Relaxed structures: P-6m2 MoP(10-10) on P4/nmm BaHI(001)

2 cells of MoP(10-10) on 1 of BaHI(001), with [1-21-3] along [100]; the film is strained by +4.8% and +3.2% in the plane and −2.4% along its normal. The learned potential PET-MAD placed the film on the substrate, for up to three pairs of terminations. DFT then relaxed up to 6 Å on each side of the interface, with the rest of the substrate held and the rest of the film rigid, and the same atoms of each slab alone.

The interface (6 Ba, 6 H, 6 I, 10 Mo and 10 P atoms), relaxed in r2SCAN+rVV10:
38
Lattice="4.7147 0 0 0 4.7147 0 0 0 48" pbc="T T F"
I 2.357 0 6.559
Ba 0 2.358 7.97
H 2.351 2.355 9.27
H 0 4.714 9.27
Ba 2.353 0.002 10.594
I 0 2.357 11.864
I 2.357 0 14.306
Ba 0 2.357 15.603
H 0 0 16.934
H 2.357 2.357 16.934
Ba 2.357 0 18.266
I 0 2.357 19.563
I 2.357 0 22.006
Ba 0 2.358 23.299
H 0 0 24.603
H 2.359 2.358 24.603
Ba 2.358 0 25.91
I 0.001 2.357 27.176
P 2.334 0.019 30.405
P 4.692 2.376 30.536
Mo 4.692 0.018 31.428
Mo 2.335 2.376 31.428
P 1.158 1.195 33.213
P 3.511 3.557 33.213
Mo 3.512 1.197 34.09
Mo 1.157 3.556 34.09
P 2.334 0.019 35.918
P 4.692 2.376 35.918
Mo 4.691 0.02 36.811
Mo 2.334 2.377 36.811
P 1.155 1.196 38.656
P 3.512 3.553 38.656
Mo 3.514 1.196 39.534
Mo 1.157 3.554 39.534
P 2.335 0.02 41.444
P 4.692 2.377 41.444
Mo 4.692 0.02 42.006
Mo 2.335 2.377 42.006

The strained slab of P-6m2 MoP(10-10) alone (10 Mo and 10 P atoms), relaxed in r2SCAN+rVV10:
20
Lattice="4.7147 0 0 0 4.7147 0 0 0 25.6" pbc="T T F"
P 2.35 0.004 6.943
P 4.707 2.361 6.943
Mo 4.707 0.004 7.895
Mo 2.35 2.361 7.895
P 1.171 1.182 9.681
P 3.529 3.539 9.681
Mo 3.529 1.182 10.559
Mo 1.171 3.539 10.559
P 2.35 0.003 12.387
P 4.707 2.361 12.387
Mo 4.707 0.004 13.28
Mo 2.35 2.362 13.28
P 1.171 1.18 15.124
P 3.528 3.538 15.124
Mo 3.53 1.181 16.002
Mo 1.173 3.538 16.002
P 2.351 0.004 17.912
P 4.708 2.361 17.912
Mo 4.708 0.004 18.475
Mo 2.351 2.362 18.475
